Relaxed structures from a DFT study of interstitial Cl at the 90° Shockley partial in Ge (Fd-3m)

They can include metastable forms and reference structures, such as a clean host or a free molecule. Learned potentials proposed many of the starting structures, and made any amorphous part.

The defect in the dipole's cell (ClGe576, charge -1), relaxed in r2SCAN:
577
Lattice="19.6782 -19.7375 0.0104 21.9969 19.7375 -0.0297 0 0 16.0607" pbc="T T T"
Ge 20.547 -16.856 0.011
Ge 22.82 -16.017 0.011
Ge 22.713 -13.56 0.011
Ge 18.098 -12.714 0.016
Ge 24.989 -12.694 0.008
Ge 11.007 -10.292 0.014
Ge 18.043 -10.252 0.011
Ge 24.953 -10.254 0.005
Ge 20.36 -9.442 0.01
Ge 20.373 -6.982 0.009
Ge 27.262 -7.002 -0.003
Ge 15.727 -6.155 0.004
Ge 22.693 -6.166 0.007
Ge 29.57 -6.206 0.018
Ge 8.611 -6.144 0.003
Ge 29.59 -3.765 0.028
Ge 15.822 -3.686 0.002
Ge 22.782 -3.707 0.004
Ge 3.83 -2.879 0.013
Ge 18.193 -2.878 0.003
Ge 25.108 -2.891 -0.005
Ge 18.508 -0.426 0.005
Ge 1.146 0.413 0.03
Ge 21.131 2.87 -0.01
Ge 14.358 3.019 0.011
Ge 23.471 3.702 -0.011
Ge 16.657 3.767 -0.003
Ge 30.627 6.1 0.017
Ge 16.721 6.203 0.001
Ge 23.6 6.163 -0.01
Ge 19.025 7.009 -0.008
Ge 25.942 6.974 -0.009
Ge 25.979 9.444 -0.011
Ge 12.162 9.457 -0.015
Ge 19.046 9.457 -0.005
Ge 14.459 10.259 0.022
Ge 21.349 10.283 -0.013
Ge 28.31 10.265 0
Ge 21.315 12.74 -0.015
Ge 28.288 12.743 -0.016
Ge 16.719 13.51 -0.016
Ge 23.62 13.563 -0.019
Ge 23.525 16.023 -0.019
Ge 18.898 16.835 -0.013
Ge 3.507 -0.416 0.077
Ge 7.954 0.45 0.064
Ge 14.431 12.691 0.059
Ge 31.895 -2.984 0.169
Ge 13.922 0.642 0.268
Ge 32.436 -0.638 0.702
Ge 11.604 0.649 1.297
Ge 34.769 -0.625 1.749
Ge 11.047 3.001 1.835
Ge 12.193 -6.08 1.945
Ge 12.231 -3.577 1.867
Ge 24.305 0.398 1.94
Ge 8.726 7.067 1.936
Ge 17.123 -16.853 2.024
Ge 19.402 -16.011 2.026
Ge 19.261 -13.555 2.024
Ge 26.137 -13.526 2
Ge 14.593 -12.73 2.026
Ge 21.558 -12.732 2.019
Ge 21.507 -10.279 2.016
Ge 14.54 -10.249 2.015
Ge 28.382 -10.25 1.983
Ge 23.806 -9.454 2.016
Ge 30.694 -9.496 2.002
Ge 9.835 -9.436 2.025
Ge 16.873 -9.435 2.024
Ge 30.681 -7.078 2.012
Ge 16.881 -6.963 2.024
Ge 23.811 -7.01 2.015
Ge 9.842 -6.928 2.006
Ge 19.223 -6.16 2.021
Ge 26.114 -6.21 2.007
Ge 26.164 -3.773 2.009
Ge 5.032 -3.688 2.026
Ge 19.315 -3.696 2.022
Ge 28.464 -3.02 2.044
Ge 35.219 -3.014 2.011
Ge 21.659 -2.876 2.012
Ge 7.353 -2.828 2.037
Ge 14.669 -2.813 1.991
Ge 28.607 -0.593 1.96
Ge 21.94 -0.423 1.988
Ge 17.484 0.427 2.036
Ge 39.393 0.417 1.993
Ge 4.288 2.885 2.014
Ge 17.713 2.883 2.009
Ge 24.61 2.851 1.987
Ge 26.994 3.641 1.983
Ge 20.03 3.708 2.004
Ge 6.528 3.77 1.978
Ge 34.935 3.845 1.995
Ge 13.274 3.898 1.992
Ge 27.109 6.123 1.991
Ge 20.143 6.165 2
Ge 34.225 6.206 1.999
Ge 13.303 6.303 2.007
Ge 29.465 6.931 2.038
Ge 15.61 7.038 2.01
Ge 22.461 6.996 1.999
Ge 29.502 9.434 2.006
Ge 15.612 9.465 2.023
Ge 22.498 9.458 1.997
Ge 17.904 10.284 2.004
Ge 24.819 10.28 1.995
Ge 17.866 12.727 2.003
Ge 24.795 12.746 1.992
Ge 20.154 13.557 1.996
Ge 27.114 13.581 1.995
Ge 20.057 16.007 1.992
Ge 22.336 16.845 1.989
Ge 22.037 19.307 2.002
Ge 32.968 -6.278 2.106
Ge 15.176 -0.385 2.078
Ge 4.682 0.435 2.083
Cl 33.183 2.314 2.117
Ge 30.868 2.595 2.132
Ge 32.949 -3.854 2.168
Ge 7.093 -0.356 2.19
Ge 30.845 0.158 2.402
Ge 11.747 -0.36 3.597
Ge 35.803 0.363 3.83
Ge 11.126 -2.764 3.905
Ge 38.203 -0.437 3.946
Ge 9.897 3.854 3.857
Ge 9.88 6.277 3.919
Ge 20.553 -16.851 4.04
Ge 22.825 -16.01 4.035
Ge 15.781 -13.56 4.043
Ge 22.708 -13.56 4.028
Ge 18.092 -12.73 4.034
Ge 24.992 -12.729 4.02
Ge 11.006 -10.298 4.027
Ge 18.04 -10.268 4.029
Ge 24.944 -10.288 4.019
Ge 20.357 -9.454 4.026
Ge 27.235 -9.472 4.001
Ge 13.341 -9.426 4.017
Ge 20.371 -6.995 4.024
Ge 27.226 -7.048 4.014
Ge 13.349 -6.921 3.984
Ge 29.538 -6.32 4.019
Ge 22.686 -6.172 4.023
Ge 8.677 -6.058 4.024
Ge 15.71 -6.127 4.031
Ge 29.55 -3.918 4.037
Ge 36.336 -3.767 4.043
Ge 22.773 -3.718 4.019
Ge 15.78 -3.646 4.035
Ge 8.67 -3.538 4.013
Ge 3.801 -2.886 4.025
Ge 18.172 -2.863 4.034
Ge 25.088 -2.904 4.017
Ge 3.487 -0.423 4.032
Ge 25.285 -0.448 3.998
Ge 27.59 0.341 3.965
Ge 1.164 0.423 4.014
Ge 20.854 0.414 4.035
Ge 14.298 2.91 3.973
Ge 21.145 2.869 4.009
Ge 7.635 3.015 4.012
Ge 16.605 3.717 4.012
Ge 23.486 3.697 4.004
Ge 16.701 6.169 4.014
Ge 23.611 6.163 4.001
Ge 32.999 6.928 4.041
Ge 19.009 6.989 4.007
Ge 25.955 6.978 4
Ge 12.166 7.072 4.012
Ge 19.037 9.44 4.006
Ge 12.156 9.49 4.021
Ge 25.998 9.457 3.996
Ge 14.467 10.248 4.04
Ge 21.339 10.274 4.006
Ge 28.334 10.295 4.01
Ge 21.307 12.73 4.003
Ge 28.335 12.789 3.995
Ge 16.719 13.527 4.021
Ge 23.61 13.554 3.999
Ge 23.506 16.01 3.996
Ge 18.906 16.848 4
Ge 16.013 -16.021 4.086
Ge 18.486 -0.411 4.085
Ge 14.035 0.451 4.055
Ge 28.026 2.787 4.064
Ge 35.739 2.855 4.09
Ge 30.627 6.087 4.067
Ge 14.449 12.67 4.077
Ge 31.779 -3.008 4.188
Ge 8.058 0.625 4.295
Ge 30.431 3.594 4.287
Ge 31.179 -0.668 4.746
Ge 10.368 0.638 5.333
Ge 28.871 -0.666 5.772
Ge 34.902 -0.442 5.948
Ge 10.932 2.979 5.862
Ge 19.254 -13.561 6.049
Ge 26.135 -13.512 6.041
Ge 14.576 -12.735 6.042
Ge 21.553 -12.737 6.041
Ge 14.536 -10.259 6.021
Ge 21.502 -10.282 6.037
Ge 28.39 -10.26 6.003
Ge 23.803 -9.459 6.028
Ge 30.689 -9.464 6.039
Ge 9.836 -9.441 6.039
Ge 16.868 -9.443 6.033
Ge 16.887 -6.974 6.027
Ge 23.81 -7.013 6.03
Ge 30.678 -7.044 6.05
Ge 9.842 -6.936 6.027
Ge 19.226 -6.167 6.032
Ge 26.114 -6.214 6.023
Ge 12.189 -6.087 6.009
Ge 26.158 -3.781 6.027
Ge 5.018 -3.71 6.019
Ge 19.327 -3.707 6.029
Ge 12.216 -3.587 5.976
Ge 28.46 -3.044 6.018
Ge 21.668 -2.88 6.032
Ge 35.166 -2.913 6.022
Ge 7.319 -2.825 6.012
Ge 21.953 -0.429 6.041
Ge 24.276 0.414 6.03
Ge 39.377 0.409 5.956
Ge 4.294 2.896 6.032
Ge 17.695 2.874 6.023
Ge 24.578 2.867 6.034
Ge 13.238 3.743 5.989
Ge 20.023 3.7 6.015
Ge 34.345 3.68 6.017
Ge 6.539 3.791 6.042
Ge 34.252 6.149 6.028
Ge 13.273 6.188 6.002
Ge 20.139 6.161 6.014
Ge 27.103 6.151 6.016
Ge 8.742 7.046 5.955
Ge 15.577 6.994 6.023
Ge 22.462 6.985 6.012
Ge 15.596 9.433 6.042
Ge 22.497 9.448 6.01
Ge 29.496 9.453 6.023
Ge 17.896 10.253 6.015
Ge 24.819 10.266 6.007
Ge 17.869 12.695 6.014
Ge 24.79 12.732 6.002
Ge 20.149 13.558 6.01
Ge 27.107 13.562 6.002
Ge 20.059 16.016 6.011
Ge 22.343 16.849 6.007
Ge 22.058 19.316 5.988
Ge 17.13 -16.862 6.096
Ge 19.406 -16.019 6.068
Ge 32.976 -6.262 6.089
Ge 32.946 -3.839 6.145
Ge 14.623 -2.814 6.067
Ge 6.811 -0.388 6.123
Ge 4.51 0.429 6.066
Ge 17.309 0.43 6.093
Ge 32.013 2.782 6.128
Ge 26.931 3.682 6.054
Ge 29.461 6.966 6.055
Ge 14.886 -0.346 6.195
Ge 32.615 0.378 6.424
Ge 10.229 -0.391 7.608
Ge 10.848 -2.802 7.91
Ge 27.92 0.339 7.865
Ge 36.038 0.383 7.933
Ge 9.904 3.841 7.903
Ge 22.715 -13.559 8.047
Ge 24.99 -12.692 8.041
Ge 11.012 -10.294 8.045
Ge 18.029 -10.266 8.047
Ge 24.955 -10.251 8.038
Ge 13.348 -9.451 8.03
Ge 20.35 -9.448 8.044
Ge 27.254 -9.435 8.011
Ge 13.374 -6.964 8
Ge 20.371 -6.987 8.043
Ge 27.266 -6.997 8.029
Ge 15.726 -6.156 8.037
Ge 22.694 -6.165 8.04
Ge 8.612 -6.144 8.033
Ge 36.316 -3.787 8.01
Ge 8.527 -3.667 8.02
Ge 15.823 -3.687 8.034
Ge 22.791 -3.704 8.041
Ge 3.83 -2.88 8.045
Ge 18.191 -2.878 8.037
Ge 25.122 -2.883 8.033
Ge 18.505 -0.426 8.039
Ge 25.496 -0.438 7.964
Ge 38.345 -0.432 7.991
Ge 20.832 0.418 8.024
Ge 28.205 2.806 7.977
Ge 35.543 2.822 8.038
Ge 7.692 2.916 8.02
Ge 21.126 2.87 8.031
Ge 14.355 3.019 8.04
Ge 23.464 3.704 8.04
Ge 37.852 3.71 8.038
Ge 16.654 3.768 8.027
Ge 30.655 6.084 8.04
Ge 16.72 6.204 8.032
Ge 23.604 6.164 8.024
Ge 9.874 6.262 7.962
Ge 33.003 6.937 8.028
Ge 12.171 7.037 8.005
Ge 19.023 7.011 8.023
Ge 25.948 6.974 8.028
Ge 25.982 9.444 8.02
Ge 12.163 9.457 8.016
Ge 19.045 9.459 8.027
Ge 21.348 10.285 8.018
Ge 28.314 10.263 8.035
Ge 21.314 12.741 8.017
Ge 28.29 12.74 8.016
Ge 16.717 13.515 8.012
Ge 23.619 13.564 8.013
Ge 23.524 16.024 8.015
Ge 18.891 16.838 8.014
Ge 20.558 -16.855 8.071
Ge 22.829 -16.015 8.056
Ge 15.755 -13.563 8.055
Ge 18.071 -12.733 8.053
Ge 29.572 -6.197 8.052
Ge 29.599 -3.755 8.063
Ge 3.507 -0.417 8.112
Ge 1.145 0.413 8.069
Ge 7.956 0.45 8.095
Ge 30.629 3.584 8.067
Ge 14.46 10.259 8.051
Ge 14.431 12.692 8.087
Ge 31.909 -2.985 8.188
Ge 13.921 0.641 8.298
Ge 32.471 -0.643 8.711
Ge 11.602 0.648 9.326
Ge 34.783 -0.624 9.76
Ge 12.23 -3.579 9.897
Ge 11.048 3 9.865
Ge 26.141 -13.525 10.03
Ge 14.51 -10.294 10.043
Ge 21.51 -10.275 10.046
Ge 28.384 -10.249 10.013
Ge 30.696 -9.495 10.032
Ge 23.811 -9.441 10.047
Ge 30.683 -7.078 10.041
Ge 23.83 -6.991 10.046
Ge 9.843 -6.929 10.036
Ge 26.139 -6.174 10.038
Ge 12.194 -6.082 9.974
Ge 26.224 -3.723 10.04
Ge 35.213 -3.013 10.041
Ge 21.663 -2.875 10.044
Ge 14.668 -2.814 10.02
Ge 28.792 -0.461 9.997
Ge 21.949 -0.421 10.02
Ge 24.32 0.405 9.971
Ge 39.371 0.417 10.026
Ge 4.309 2.886 10.044
Ge 17.703 2.884 10.04
Ge 24.646 2.857 10.017
Ge 34.182 3.537 10.041
Ge 27.048 3.64 10.013
Ge 20.017 3.711 10.035
Ge 6.543 3.772 10.008
Ge 13.274 3.898 10.022
Ge 27.129 6.122 10.021
Ge 34.175 6.056 10.027
Ge 20.142 6.167 10.03
Ge 13.303 6.303 10.037
Ge 15.609 7.04 10.04
Ge 22.461 7 10.029
Ge 8.73 7.069 9.966
Ge 29.509 9.425 10.036
Ge 22.497 9.461 10.028
Ge 17.901 10.288 10.034
Ge 24.819 10.281 10.025
Ge 17.862 12.732 10.034
Ge 24.795 12.747 10.023
Ge 20.15 13.559 10.026
Ge 27.115 13.58 10.025
Ge 20.047 16.01 10.022
Ge 22.328 16.847 10.02
Ge 22.022 19.308 10.034
Ge 17.066 -16.856 10.062
Ge 19.363 -16.014 10.061
Ge 19.252 -13.558 10.055
Ge 14.517 -12.789 10.058
Ge 21.553 -12.731 10.05
Ge 16.846 -9.458 10.056
Ge 9.839 -9.436 10.055
Ge 16.874 -6.979 10.054
Ge 32.968 -6.278 10.135
Ge 19.217 -6.167 10.052
Ge 5.034 -3.69 10.057
Ge 19.316 -3.701 10.052
Ge 28.535 -2.92 10.079
Ge 7.354 -2.829 10.067
Ge 15.171 -0.386 10.109
Ge 4.685 0.433 10.116
Ge 17.478 0.427 10.067
Ge 31.718 2.757 10.145
Ge 29.491 6.919 10.065
Ge 15.611 9.468 10.054
Ge 32.948 -3.855 10.196
Ge 7.095 -0.358 10.221
Ge 31.083 0.356 10.446
Ge 11.744 -0.36 11.628
Ge 11.125 -2.766 11.935
Ge 35.757 0.351 11.871
Ge 9.902 3.854 11.889
Ge 9.882 6.276 11.95
Ge 20.568 -16.851 12.045
Ge 24.995 -12.726 12.048
Ge 24.948 -10.284 12.047
Ge 27.238 -9.466 12.029
Ge 13.339 -9.427 12.043
Ge 27.234 -7.041 12.042
Ge 13.35 -6.924 12.013
Ge 29.543 -6.311 12.045
Ge 22.788 -3.712 12.045
Ge 8.669 -3.538 12.044
Ge 25.109 -2.89 12.041
Ge 25.332 -0.435 12.014
Ge 38.175 -0.439 11.976
Ge 1.159 0.422 12.042
Ge 27.645 0.374 11.972
Ge 35.506 2.824 12.02
Ge 14.293 2.909 12.005
Ge 21.141 2.87 12.031
Ge 7.641 3.015 12.043
Ge 16.599 3.718 12.044
Ge 23.483 3.699 12.013
Ge 37.835 3.688 12.03
Ge 16.699 6.17 12.045
Ge 23.614 6.165 12.027
Ge 33.004 6.928 12.042
Ge 19.006 6.991 12.036
Ge 25.961 6.979 12.023
Ge 12.167 7.072 12.042
Ge 19.035 9.442 12.036
Ge 26 9.458 12.025
Ge 21.337 10.276 12.036
Ge 28.337 10.293 12.035
Ge 21.305 12.732 12.033
Ge 28.336 12.788 12.025
Ge 23.608 13.554 12.028
Ge 23.503 16.011 12.024
Ge 18.895 16.849 12.031
Ge 22.836 -16.008 12.052
Ge 15.747 -13.582 12.055
Ge 22.712 -13.558 12.054
Ge 18.066 -12.746 12.059
Ge 11.011 -10.302 12.056
Ge 18.03 -10.28 12.055
Ge 20.35 -9.458 12.054
Ge 20.373 -6.997 12.052
Ge 22.692 -6.168 12.051
Ge 8.678 -6.059 12.054
Ge 15.709 -6.128 12.059
Ge 29.564 -3.906 12.061
Ge 36.325 -3.764 12.078
Ge 15.78 -3.647 12.063
Ge 3.799 -2.886 12.054
Ge 18.171 -2.863 12.061
Ge 3.484 -0.424 12.061
Ge 18.484 -0.411 12.112
Ge 14.031 0.45 12.086
Ge 20.85 0.416 12.059
Ge 28.157 2.802 12.057
Ge 30.652 6.078 12.105
Ge 12.157 9.489 12.051
Ge 14.466 10.25 12.072
Ge 14.446 12.672 12.11
Ge 16.714 13.53 12.054
Ge 31.791 -3.003 12.22
Ge 30.611 3.576 12.191
Ge 8.06 0.625 12.325
Ge 31.224 -0.652 12.754
Ge 10.368 0.638 13.365
Ge 28.898 -0.655 13.783
Ge 10.931 2.978 13.896
Ge 17.13 -16.864 14.015
Ge 19.405 -16.018 14.045
Ge 14.536 -10.258 14.047
Ge 28.39 -10.26 14.031
Ge 26.118 -6.209 14.05
Ge 12.19 -6.09 14.037
Ge 5.017 -3.709 14.048
Ge 12.214 -3.588 14.007
Ge 28.471 -3.033 14.04
Ge 7.318 -2.825 14.042
Ge 34.892 -0.441 14.005
Ge 24.282 0.415 14.033
Ge 39.364 0.404 13.979
Ge 24.582 2.869 14.03
Ge 13.237 3.743 14.024
Ge 20.023 3.7 14.039
Ge 26.938 3.682 14.004
Ge 13.272 6.188 14.033
Ge 20.138 6.162 14.041
Ge 27.101 6.151 14.042
Ge 34.251 6.152 14.041
Ge 8.742 7.046 13.984
Ge 22.462 6.986 14.037
Ge 22.496 9.448 14.038
Ge 17.895 10.253 14.046
Ge 24.819 10.266 14.035
Ge 17.868 12.695 14.043
Ge 24.79 12.733 14.031
Ge 20.147 13.559 14.041
Ge 27.106 13.563 14.031
Ge 20.058 16.016 14.039
Ge 22.341 16.849 14.035
Ge 22.05 19.314 14.014
Ge 19.255 -13.56 14.064
Ge 26.135 -13.512 14.069
Ge 14.576 -12.734 14.062
Ge 21.554 -12.736 14.064
Ge 21.505 -10.281 14.062
Ge 23.805 -9.456 14.054
Ge 30.689 -9.464 14.067
Ge 9.836 -9.442 14.062
Ge 16.868 -9.442 14.061
Ge 16.887 -6.974 14.054
Ge 23.814 -7.01 14.058
Ge 30.679 -7.044 14.076
Ge 9.842 -6.937 14.057
Ge 32.975 -6.258 14.124
Ge 19.227 -6.166 14.058
Ge 26.167 -3.774 14.053
Ge 19.328 -3.706 14.054
Ge 21.671 -2.878 14.053
Ge 35.165 -2.912 14.072
Ge 14.623 -2.815 14.096
Ge 21.956 -0.427 14.057
Ge 4.511 0.429 14.093
Ge 17.308 0.43 14.122
Ge 4.296 2.896 14.055
Ge 17.695 2.874 14.05
Ge 34.336 3.68 14.075
Ge 6.54 3.792 14.069
Ge 15.576 6.994 14.055
Ge 29.459 6.966 14.071
Ge 15.595 9.434 14.073
Ge 29.494 9.454 14.052
Ge 32.944 -3.834 14.186
Ge 6.812 -0.388 14.152
Ge 14.885 -0.347 14.225
Ge 32.005 2.781 14.19
Ge 32.602 0.372 14.481
Ge 10.228 -0.39 15.64
Ge 10.847 -2.801 15.941
Ge 27.881 0.314 15.875
Ge 9.899 3.841 15.936
Ge 16.023 -15.996 16.03
Ge 27.253 -9.439 16.039
Ge 13.373 -6.963 16.031
Ge 36.324 -3.792 16.046
Ge 25.466 -0.446 15.98
Ge 38.35 -0.436 16.028
Ge 20.836 0.418 16.046
Ge 36.046 0.383 15.987
Ge 28.084 2.795 15.972
Ge 35.762 2.861 15.955
Ge 30.463 3.603 15.999
Ge 9.873 6.262 15.993
Ge 32.996 6.937 16.033
Ge 12.17 7.037 16.035
Ge 15.79 -13.54 16.064
Ge 13.35 -9.451 16.057
Ge 8.526 -3.667 16.051
Ge 7.685 2.917 16.053
